Relaxed structures from a DFT study of S on C's site in SiC (P63mc)

They can include metastable forms and reference structures, such as a clean host or a free molecule. Learned potentials proposed many of the starting structures, and made any amorphous part.

A periodic cell (C199SSi200, charge +1, net moment 1 μB), relaxed in DD-r2SCAN (15.1% exact exchange):
400
Lattice="15.3472 0 0 -7.6736 13.291 0 0 0 20.0951" pbc="T T T"
Si 6.139 0 -0.001
Si 9.208 0 -0.001
Si 7.673 2.659 -0.001
Si 6.139 5.318 -0.001
Si 9.207 5.318 -0.001
Si -4.605 7.976 -0.001
Si 4.604 7.976 -0.001
Si 7.673 7.975 -0.001
Si -6.14 10.632 -0.001
Si -3.07 10.633 -0.001
Si -0.001 10.633 -0.002
Si 3.069 10.633 -0.001
Si 6.139 10.632 -0.001
C 6.138 0 1.883
C 9.208 0 1.883
C 1.536 2.658 1.879
C 4.606 2.659 1.88
C 7.673 2.659 1.883
C 10.74 2.659 1.88
C 13.811 2.658 1.88
C -0.001 5.319 1.879
C 3.071 5.318 1.88
C 6.139 5.317 1.883
C 9.207 5.317 1.883
C 12.275 5.318 1.88
C -4.605 7.975 1.884
C -1.537 7.977 1.88
C 1.536 7.977 1.88
C 4.604 7.975 1.884
C 7.673 7.975 1.884
C -6.14 10.633 1.884
C -3.071 10.633 1.883
C -0.001 10.634 1.882
C 3.07 10.633 1.883
C 6.139 10.633 1.884
C -4.604 13.289 1.881
C 4.603 13.289 1.881
C 7.673 13.289 1.881
Si -0.001 1.77 2.498
Si 3.074 1.77 2.499
Si 6.14 1.772 2.508
Si 9.206 1.772 2.508
Si 12.272 1.77 2.499
Si -1.538 4.433 2.497
Si 1.537 4.433 2.497
Si 4.606 4.431 2.507
Si 7.673 4.431 2.51
Si 10.741 4.431 2.507
Si -3.071 7.09 2.508
Si -0.001 7.095 2.499
Si 3.07 7.09 2.508
Si 6.139 7.089 2.511
Si 9.207 7.089 2.511
Si -4.605 9.747 2.511
Si -1.536 9.749 2.508
Si 1.534 9.749 2.508
Si 4.604 9.747 2.511
Si 7.673 9.747 2.511
Si -6.139 12.404 2.508
Si -3.069 12.404 2.508
Si -0.001 12.406 2.509
Si 3.068 12.404 2.508
Si 6.138 12.404 2.508
C -0.001 1.77 4.392
C 3.079 1.767 4.39
C 6.14 1.772 4.399
C 9.206 1.772 4.399
C 12.268 1.767 4.39
C -1.537 4.432 4.39
C 1.536 4.432 4.39
C 4.605 4.43 4.399
C 7.673 4.431 4.401
C 10.741 4.43 4.399
C -3.07 7.089 4.4
C -0.001 7.101 4.388
C 3.069 7.089 4.4
C 6.138 7.089 4.402
C 9.208 7.089 4.402
C -4.604 9.747 4.402
C -1.535 9.749 4.399
C 1.534 9.749 4.399
C 4.603 9.747 4.402
C 7.673 9.747 4.403
C -6.139 12.405 4.402
C -3.068 12.404 4.4
C -0.001 12.407 4.399
C 3.067 12.404 4.4
C 6.138 12.405 4.402
Si 6.14 0 5.019
Si 9.206 0 5.019
Si 1.55 2.651 4.977
Si 4.61 2.658 5.015
Si 7.673 2.659 5.019
Si 10.736 2.658 5.015
Si 13.796 2.651 4.977
Si -0.001 5.336 4.978
Si 3.074 5.318 5.013
Si 6.14 5.318 5.02
Si 9.206 5.318 5.02
Si 12.272 5.318 5.013
Si -4.605 7.976 5.022
Si -1.537 7.981 5.016
Si 1.536 7.981 5.016
Si 4.604 7.976 5.022
Si 7.673 7.975 5.022
Si -6.139 10.631 5.021
Si -3.069 10.633 5.02
Si -0.001 10.636 5.018
Si 3.068 10.633 5.02
Si 6.138 10.631 5.021
Si -4.601 13.287 5.016
Si 4.6 13.287 5.016
Si 7.673 13.288 5.016
C -0.001 0.001 6.91
C 3.072 -0.001 6.904
C 6.14 0 6.905
C 9.207 0 6.905
C 12.274 -0.001 6.904
C 1.551 2.649 6.876
C 13.796 2.649 6.876
C 4.606 2.656 6.903
C 7.673 2.657 6.904
C 10.74 2.656 6.903
C -0.001 5.336 6.873
C 3.072 5.315 6.902
C 6.139 5.316 6.906
C 9.207 5.316 6.906
C 12.275 5.315 6.902
C -4.603 7.975 6.908
C -1.534 7.978 6.901
C 1.533 7.978 6.901
C 4.602 7.975 6.908
C 7.673 7.975 6.907
C -6.139 10.633 6.907
C -3.068 10.633 6.905
C -0.001 10.637 6.9
C 3.067 10.633 6.905
C 6.138 10.633 6.907
Si -0.001 3.546 7.271
Si 1.54 0.874 7.523
Si 4.609 0.883 7.533
Si 7.673 0.886 7.534
Si 10.737 0.883 7.533
Si 13.806 0.874 7.523
Si 3.083 3.547 7.522
Si 6.143 3.546 7.532
Si 9.203 3.546 7.532
Si 12.263 3.547 7.522
Si -1.547 6.212 7.523
Si 1.546 6.212 7.523
Si 4.608 6.205 7.535
Si 7.673 6.204 7.535
Si 10.738 6.205 7.535
Si -3.07 8.864 7.54
Si -0.001 8.869 7.532
Si 3.068 8.864 7.54
Si 6.138 8.859 7.536
Si 9.208 8.859 7.536
Si -4.602 11.514 7.533
Si -1.534 11.519 7.535
Si 1.533 11.519 7.535
Si 4.601 11.514 7.533
Si 7.673 11.512 7.535
C 1.55 0.857 9.424
C 4.609 0.883 9.426
C 7.673 0.887 9.426
C 10.737 0.883 9.426
C 13.796 0.857 9.424
C 3.101 3.541 9.423
C 6.148 3.547 9.424
C 9.198 3.547 9.424
C 12.245 3.541 9.424
S 0 3.597 9.446
C -1.582 6.229 9.405
C 1.581 6.229 9.405
C 4.607 6.202 9.426
C 7.673 6.204 9.426
C 10.739 6.202 9.426
C -3.071 8.87 9.429
C -0.001 8.883 9.416
C 3.07 8.87 9.429
C 6.139 8.859 9.426
C 9.207 8.859 9.426
C -4.602 11.509 9.424
C -1.536 11.522 9.426
C 1.535 11.522 9.426
C 4.601 11.509 9.424
C 7.673 11.517 9.426
Si 7.673 2.656 10.05
Si 6.142 5.32 10.05
Si 9.204 5.32 10.05
Si -4.602 7.979 10.049
Si 4.601 7.979 10.049
Si 7.673 7.975 10.049
Si -3.067 10.631 10.05
Si -0.001 10.641 10.048
Si 3.065 10.631 10.05
Si 6.137 10.627 10.049
Si 9.209 10.627 10.049
Si 1.751 2.531 10.139
Si 13.595 2.531 10.139
Si 4.642 2.651 10.053
Si 10.704 2.651 10.053
Si 3.081 5.325 10.055
Si 12.265 5.325 10.055
Si -1.524 7.998 10.066
Si 1.523 7.998 10.066
Si -4.578 13.259 10.053
Si -1.529 13.287 10.051
Si 1.528 13.287 10.051
Si 4.577 13.259 10.053
Si 7.673 13.275 10.058
Si -0.001 5.798 10.227
C 6.14 0 11.934
C 9.206 0 11.934
C 4.61 2.656 11.936
C 7.673 2.659 11.933
C 10.736 2.656 11.936
C -3.07 5.317 11.934
C 3.069 5.317 11.934
C 6.139 5.316 11.932
C 9.207 5.316 11.932
C -1.552 7.99 11.948
C 1.551 7.99 11.948
C 4.607 7.974 11.932
C 7.673 7.974 11.931
C 10.739 7.974 11.932
C -6.139 10.632 11.932
C -3.071 10.637 11.933
C -0.001 10.634 11.934
C 3.07 10.637 11.933
C 6.138 10.632 11.932
C -4.6 13.287 11.935
C 4.599 13.287 11.935
C 7.673 13.287 11.934
C 1.552 2.645 11.96
C 13.794 2.645 11.96
C -0.001 5.31 11.995
Si -0.001 1.757 12.573
Si 3.096 1.755 12.591
Si 6.145 1.77 12.567
Si 9.201 1.77 12.567
Si 12.25 1.755 12.591
Si -1.545 4.434 12.578
Si 1.544 4.434 12.578
Si 4.609 4.432 12.566
Si 7.673 4.431 12.564
Si 10.737 4.432 12.566
Si -3.074 7.098 12.569
Si -0.001 7.119 12.555
Si 3.073 7.098 12.569
Si 6.139 7.09 12.561
Si 9.207 7.09 12.561
Si -4.602 9.746 12.563
Si 4.601 9.746 12.563
Si 7.673 9.745 12.562
Si -1.54 9.754 12.57
Si 1.539 9.754 12.57
Si -6.135 12.398 12.566
Si -3.064 12.4 12.567
Si -0.001 12.403 12.565
Si 3.063 12.4 12.567
Si 6.134 12.398 12.566
C -0.001 1.773 14.452
C 3.074 1.769 14.464
C 6.14 1.772 14.454
C 9.206 1.772 14.454
C 12.272 1.769 14.464
C -1.539 4.429 14.457
C 1.538 4.429 14.457
C 4.605 4.43 14.453
C 7.673 4.43 14.451
C 10.742 4.43 14.453
C -3.071 7.088 14.456
C -0.001 7.099 14.456
C 3.07 7.088 14.456
C 6.139 7.089 14.45
C 9.208 7.089 14.451
C -4.604 9.747 14.451
C 4.603 9.747 14.451
C 7.673 9.747 14.451
C -1.535 9.752 14.457
C 1.534 9.752 14.457
C -6.139 12.405 14.452
C -3.069 12.405 14.454
C -0.001 12.406 14.453
C 3.068 12.405 14.454
C 6.138 12.405 14.452
Si 6.14 0 15.076
Si 9.206 0 15.076
Si 1.536 2.659 15.079
Si 4.609 2.66 15.08
Si 7.673 2.659 15.076
Si 10.737 2.66 15.08
Si 13.81 2.659 15.079
Si -0.001 5.325 15.072
Si 3.072 5.318 15.078
Si 6.14 5.318 15.073
Si 9.206 5.318 15.074
Si 12.274 5.318 15.078
Si -4.605 7.975 15.074
Si -1.534 7.978 15.076
Si 1.533 7.978 15.076
Si 4.604 7.975 15.074
Si 7.673 7.974 15.073
Si -6.139 10.631 15.074
Si -3.07 10.633 15.076
Si -0.001 10.635 15.078
Si 3.069 10.633 15.076
Si 6.138 10.631 15.074
Si -4.602 13.286 15.08
Si 4.601 13.286 15.08
Si 7.673 13.288 15.076
C -0.001 0 16.956
C 3.069 -0.001 16.959
C 6.138 0 16.958
C 9.208 0 16.958
C 12.277 -0.001 16.959
C -1.535 2.658 16.958
C 1.534 2.658 16.958
C 4.605 2.659 16.959
C 7.673 2.659 16.957
C 10.741 2.659 16.959
C -3.071 5.317 16.958
C -0.001 5.318 16.955
C 3.07 5.317 16.958
C 6.139 5.317 16.956
C 9.207 5.317 16.956
C -4.606 7.975 16.957
C -1.537 7.976 16.959
C 1.536 7.976 16.959
C 4.604 7.975 16.957
C 7.673 7.975 16.956
C -6.14 10.633 16.956
C -3.071 10.634 16.958
C -0.001 10.634 16.959
C 3.07 10.634 16.958
C 6.138 10.633 16.956
Si 1.534 0.885 17.585
Si 4.605 0.886 17.586
Si 7.673 0.887 17.586
Si 10.742 0.886 17.586
Si 13.812 0.885 17.585
Si -0.001 3.546 17.584
Si 3.07 3.545 17.585
Si 6.14 3.546 17.586
Si 9.206 3.546 17.586
Si 12.276 3.545 17.585
Si -1.536 6.205 17.584
Si 1.535 6.205 17.584
Si 4.605 6.204 17.585
Si 7.673 6.204 17.584
Si 10.741 6.204 17.585
Si -3.071 8.861 17.585
Si -0.001 8.862 17.585
Si 3.07 8.861 17.585
Si 6.139 8.861 17.585
Si 9.207 8.861 17.585
Si -4.605 11.517 17.586
Si -1.535 11.519 17.586
Si 1.534 11.519 17.586
Si 4.604 11.517 17.586
Si 7.673 11.518 17.584
C 1.534 0.886 19.474
C 4.604 0.886 19.474
C 7.673 0.887 19.475
C 10.742 0.886 19.474
C 13.812 0.886 19.474
C -0.001 3.545 19.473
C 3.069 3.545 19.473
C 6.139 3.546 19.474
C 9.207 3.546 19.474
C 12.277 3.545 19.473
C -1.536 6.203 19.473
C 1.535 6.203 19.473
C 4.605 6.204 19.474
C 7.673 6.203 19.474
C 10.741 6.204 19.474
C -3.071 8.862 19.474
C -0.001 8.861 19.474
C 3.07 8.862 19.474
C 6.139 8.861 19.474
C 9.207 8.861 19.474
C -4.605 11.518 19.475
C -1.536 11.519 19.475
C 1.535 11.519 19.475
C 4.604 11.518 19.475
C 7.673 11.518 19.474
Si 3.069 -0.001 20.092
Si -1.536 2.658 20.089
Si 1.535 2.658 20.089
Si 4.605 2.659 20.091
Si 10.741 2.659 20.091
Si -3.071 5.318 20.091
Si -0.001 5.318 20.089
Si 3.07 5.318 20.091
Si -1.536 7.976 20.091
Si 1.535 7.976 20.091
Si -7.674 13.29 20.091
Si 4.603 13.29 20.092

A periodic cell (C199SSi200), relaxed in DD-r2SCAN (15.1% exact exchange):
400
Lattice="15.3472 0 0 -7.6736 13.291 0 0 0 20.0951" pbc="T T T"
Si 6.138 0 -0.001
Si 9.208 0 -0.001
Si 7.673 2.659 -0.002
Si 6.139 5.318 -0.001
Si 9.207 5.318 -0.001
Si -4.605 7.976 -0.001
Si 4.604 7.976 -0.001
Si 7.673 7.975 0
Si -6.14 10.632 0
Si -3.071 10.633 -0.001
Si -0.001 10.633 -0.002
Si 3.069 10.633 -0.001
Si 6.139 10.632 0
C 6.138 0.001 1.882
C 9.208 0.001 1.882
C 1.535 2.657 1.879
C 4.606 2.659 1.88
C 7.673 2.659 1.883
C 10.741 2.659 1.88
C 13.811 2.657 1.879
C -0.001 5.318 1.878
C 3.071 5.318 1.879
C 6.139 5.317 1.883
C 9.207 5.317 1.883
C 12.275 5.318 1.879
C -4.605 7.975 1.883
C -1.537 7.976 1.879
C 1.536 7.976 1.879
C 4.604 7.975 1.883
C 7.673 7.975 1.885
C -6.14 10.632 1.885
C -3.071 10.633 1.883
C -0.001 10.634 1.882
C 3.07 10.633 1.883
C 6.139 10.632 1.885
C -4.604 13.289 1.881
C 4.603 13.289 1.881
C 7.673 13.289 1.881
Si -0.001 1.77 2.5
Si 3.074 1.77 2.501
Si 6.139 1.772 2.509
Si 9.207 1.772 2.509
Si 12.273 1.77 2.501
Si -1.537 4.432 2.499
Si 1.536 4.432 2.499
Si 4.605 4.431 2.507
Si 7.673 4.431 2.511
Si 10.741 4.431 2.507
Si -3.07 7.09 2.509
Si -0.001 7.094 2.501
Si 3.069 7.09 2.509
Si 6.138 7.089 2.513
Si 9.208 7.089 2.513
Si -4.604 9.746 2.512
Si -1.535 9.748 2.509
Si 1.534 9.748 2.509
Si 4.603 9.746 2.512
Si 7.673 9.746 2.513
Si -6.139 12.404 2.51
Si -3.069 12.404 2.51
Si -0.001 12.406 2.509
Si 3.068 12.404 2.51
Si 6.138 12.404 2.51
C -0.001 1.77 4.393
C 3.078 1.766 4.39
C 6.14 1.771 4.399
C 9.206 1.771 4.399
C 12.268 1.766 4.39
C -1.537 4.431 4.39
C 1.536 4.431 4.39
C 4.606 4.429 4.397
C 7.673 4.43 4.401
C 10.74 4.429 4.397
C -3.07 7.089 4.399
C -0.001 7.099 4.387
C 3.069 7.089 4.399
C 6.138 7.089 4.403
C 9.208 7.089 4.403
C -4.604 9.747 4.403
C -1.535 9.749 4.398
C 1.534 9.749 4.398
C 4.603 9.747 4.403
C 7.673 9.746 4.403
C -6.139 12.404 4.402
C -3.068 12.403 4.4
C -0.001 12.408 4.396
C 3.067 12.403 4.4
C 6.138 12.404 4.402
Si 6.14 -0.001 5.021
Si 9.206 -0.001 5.021
Si 1.549 2.651 4.983
Si 4.609 2.658 5.017
Si 7.673 2.658 5.02
Si 10.737 2.658 5.017
Si 13.797 2.651 4.983
Si -0.001 5.334 4.985
Si 3.074 5.317 5.014
Si 6.139 5.317 5.022
Si 9.207 5.317 5.022
Si 12.272 5.317 5.014
Si -4.603 7.975 5.026
Si -1.536 7.979 5.021
Si 1.535 7.979 5.021
Si 4.602 7.975 5.026
Si 7.673 7.974 5.025
Si -6.139 10.63 5.024
Si -3.068 10.631 5.024
Si -0.001 10.636 5.017
Si 3.067 10.631 5.024
Si 6.138 10.63 5.024
Si -4.601 13.286 5.018
Si 4.599 13.286 5.018
Si 7.673 13.287 5.018
C -0.001 -0.001 6.91
C 6.14 0 6.905
C 9.206 0 6.905
C 1.55 2.647 6.877
C 13.796 2.647 6.877
C 4.606 2.655 6.903
C 7.673 2.657 6.905
C 10.74 2.655 6.903
C -0.001 5.331 6.872
C 3.073 5.313 6.897
C 6.139 5.316 6.906
C 9.207 5.316 6.906
C 12.273 5.313 6.897
C -4.601 7.975 6.91
C -1.533 7.976 6.9
C 1.531 7.976 6.9
C 4.6 7.975 6.91
C 7.673 7.974 6.908
C -6.138 10.632 6.908
C -3.067 10.631 6.906
C -0.001 10.64 6.894
C 3.066 10.631 6.906
C 6.137 10.632 6.908
C -4.601 13.289 6.905
C 4.6 13.289 6.905
Si -0.001 3.544 7.297
Si 1.54 0.874 7.527
Si 4.609 0.883 7.535
Si 7.673 0.885 7.536
Si 10.737 0.883 7.535
Si 13.806 0.874 7.527
Si 3.081 3.547 7.525
Si 6.142 3.545 7.534
Si 9.204 3.545 7.534
Si 12.265 3.547 7.525
Si -1.546 6.208 7.531
Si 1.545 6.208 7.531
Si 4.605 6.204 7.538
Si 7.673 6.203 7.537
Si 10.741 6.204 7.538
Si -0.001 8.873 7.534
Si 6.136 8.857 7.539
Si 9.21 8.857 7.539
Si -4.6 11.511 7.536
Si -1.533 11.518 7.537
Si 1.532 11.518 7.537
Si 4.599 11.511 7.536
Si 7.673 11.511 7.537
Si -3.064 8.86 7.553
Si 3.063 8.86 7.553
C 1.552 0.851 9.424
C 4.609 0.883 9.427
C 7.673 0.888 9.427
C 10.737 0.883 9.427
C 13.794 0.851 9.424
C 3.1 3.536 9.424
C 6.147 3.546 9.425
C 9.199 3.546 9.425
C 12.246 3.536 9.424
C -1.596 6.218 9.394
C 1.595 6.218 9.394
C 4.608 6.2 9.426
C 7.673 6.202 9.426
C 10.738 6.2 9.426
C -3.06 8.866 9.436
C -0.001 8.91 9.403
C 3.059 8.866 9.436
C 6.137 8.857 9.427
C 9.209 8.857 9.427
C -4.6 11.507 9.425
C -1.537 11.526 9.426
C 1.536 11.526 9.426
C 4.599 11.507 9.425
C 7.673 11.514 9.427
S -0.001 3.608 9.456
Si 7.673 2.657 10.05
Si 9.206 5.321 10.05
Si -4.591 7.979 10.049
Si 4.59 7.979 10.049
Si 7.673 7.974 10.049
Si -0.001 10.645 10.047
Si 6.135 10.624 10.049
Si 9.211 10.624 10.049
Si 1.736 2.534 10.131
Si 13.61 2.534 10.131
Si 4.637 2.651 10.053
Si 10.709 2.651 10.053
Si -3.075 5.325 10.052
Si 3.073 5.325 10.052
Si 6.14 5.321 10.05
Si -1.479 7.974 10.09
Si 1.478 7.974 10.09
Si -3.063 10.623 10.05
Si 3.062 10.623 10.05
Si -4.578 13.257 10.053
Si -1.531 13.287 10.051
Si 1.53 13.287 10.051
Si 4.577 13.257 10.053
Si 7.673 13.273 10.057
Si -0.001 5.955 10.288
C 6.14 0.003 11.935
C 9.206 0.003 11.935
C 4.611 2.657 11.936
C 7.673 2.659 11.933
C 10.735 2.657 11.936
C -3.068 5.318 11.934
C 3.067 5.318 11.934
C 6.139 5.316 11.933
C 9.207 5.316 11.933
C 4.61 7.974 11.933
C 7.673 7.974 11.932
C 10.736 7.974 11.933
C -6.139 10.631 11.933
C -3.073 10.643 11.935
C -0.001 10.637 11.936
C 3.071 10.643 11.935
C 6.138 10.631 11.933
C -4.599 13.287 11.936
C 4.598 13.287 11.936
C 7.673 13.287 11.934
C 1.555 2.64 11.958
C 13.791 2.64 11.958
C -0.001 5.284 12.008
C -1.575 8.01 11.968
C 1.574 8.01 11.968
Si -0.001 7.122 12.49
Si -0.001 1.761 12.569
Si 3.094 1.756 12.586
Si 6.144 1.771 12.566
Si 9.202 1.771 12.566
Si 12.252 1.756 12.586
Si -1.537 4.431 12.575
Si 1.536 4.431 12.575
Si 4.605 4.433 12.563
Si 7.673 4.432 12.562
Si 10.741 4.433 12.563
Si -3.074 7.103 12.571
Si 3.073 7.103 12.571
Si 6.139 7.09 12.559
Si 9.207 7.09 12.559
Si -4.599 9.745 12.561
Si 4.598 9.745 12.561
Si 7.673 9.745 12.56
Si -1.545 9.757 12.575
Si 1.544 9.757 12.575
Si -6.135 12.398 12.564
Si -3.065 12.402 12.565
Si -0.001 12.404 12.564
Si 3.064 12.402 12.565
Si 6.134 12.398 12.564
C -0.001 7.103 14.439
C -0.001 1.773 14.452
C 3.074 1.769 14.463
C 6.14 1.773 14.455
C 9.206 1.773 14.455
C 12.272 1.769 14.463
C -1.541 4.428 14.459
C 1.54 4.428 14.459
C 4.605 4.43 14.453
C 7.673 4.431 14.452
C 10.741 4.43 14.453
C -3.072 7.087 14.459
C 3.071 7.087 14.459
C 6.139 7.089 14.451
C 9.207 7.089 14.451
C -4.603 9.747 14.452
C 4.602 9.747 14.452
C 7.673 9.747 14.451
C -1.534 9.757 14.463
C 1.533 9.757 14.463
C -6.139 12.405 14.452
C -3.069 12.407 14.455
C -0.001 12.409 14.455
C 3.068 12.407 14.455
C 6.138 12.405 14.452
Si 6.139 0.001 15.075
Si 9.207 0.001 15.075
Si -1.537 2.661 15.077
Si 1.536 2.661 15.077
Si 4.608 2.661 15.077
Si 7.673 2.66 15.074
Si 10.738 2.661 15.077
Si -3.072 5.318 15.077
Si -0.001 5.334 15.058
Si 3.071 5.318 15.077
Si 6.139 5.318 15.071
Si 9.207 5.318 15.071
Si -4.603 7.974 15.073
Si -1.527 7.976 15.066
Si 1.526 7.976 15.066
Si 4.602 7.974 15.073
Si 7.673 7.974 15.071
Si -6.138 10.631 15.072
Si -3.068 10.634 15.076
Si -0.001 10.637 15.079
Si 3.067 10.634 15.076
Si 6.137 10.631 15.072
Si -7.674 13.29 15.073
Si -4.602 13.287 15.078
Si 4.601 13.287 15.078
C -0.001 0 16.956
C 3.069 -0.001 16.96
C 6.138 0.001 16.958
C 9.208 0.001 16.958
C 12.278 -0.001 16.96
C -1.535 2.658 16.958
C 1.534 2.658 16.958
C 4.605 2.659 16.959
C 7.673 2.659 16.957
C 10.741 2.659 16.959
C -0.001 5.319 16.951
C 3.07 5.317 16.96
C 6.139 5.318 16.956
C 9.207 5.318 16.956
C 12.276 5.317 16.96
C -4.606 7.976 16.957
C -1.537 7.977 16.957
C 1.535 7.977 16.957
C 4.605 7.976 16.957
C 7.673 7.976 16.956
C -6.14 10.633 16.956
C -3.071 10.635 16.959
C -0.001 10.636 16.963
C 3.07 10.635 16.959
C 6.139 10.633 16.956
Si 1.534 0.886 17.584
Si 4.604 0.886 17.585
Si 7.673 0.887 17.585
Si 10.742 0.886 17.585
Si 13.812 0.886 17.584
Si -0.001 3.549 17.58
Si 3.069 3.546 17.584
Si 6.139 3.546 17.585
Si 9.207 3.546 17.585
Si 12.277 3.546 17.584
Si -1.534 6.206 17.58
Si 1.533 6.206 17.58
Si 4.604 6.204 17.584
Si 7.673 6.204 17.583
Si 10.742 6.204 17.584
Si -3.069 8.861 17.583
Si -0.001 8.861 17.583
Si 3.068 8.861 17.583
Si 6.138 8.861 17.584
Si 9.208 8.861 17.584
Si -4.605 11.518 17.586
Si -1.536 11.519 17.586
Si 1.535 11.519 17.586
Si 4.604 11.518 17.586
Si 7.673 11.518 17.583
C 1.534 0.885 19.474
C 4.603 0.886 19.474
C 7.673 0.887 19.475
C 10.743 0.886 19.474
C 13.812 0.885 19.474
C -0.001 3.545 19.471
C 3.069 3.545 19.474
C 6.139 3.546 19.474
C 9.207 3.546 19.474
C 12.277 3.545 19.474
C -1.536 6.203 19.472
C 1.535 6.203 19.472
C 4.605 6.204 19.474
C 7.673 6.204 19.474
C 10.741 6.204 19.474
C -3.071 8.862 19.474
C -0.001 8.862 19.474
C 3.07 8.862 19.474
C 6.139 8.861 19.475
C 9.207 8.861 19.475
C -4.606 11.518 19.475
C -1.536 11.52 19.476
C 1.535 11.52 19.476
C 4.605 11.518 19.475
C 7.673 11.518 19.474
Si 3.069 -0.001 20.092
Si 12.277 -0.001 20.092
Si -1.535 2.658 20.089
Si 1.534 2.658 20.089
Si 4.605 2.659 20.091
Si 10.742 2.659 20.091
Si -3.071 5.318 20.09
Si -0.001 5.319 20.088
Si 3.069 5.318 20.09
Si -1.536 7.976 20.09
Si 1.535 7.976 20.09
Si -7.674 13.29 20.092
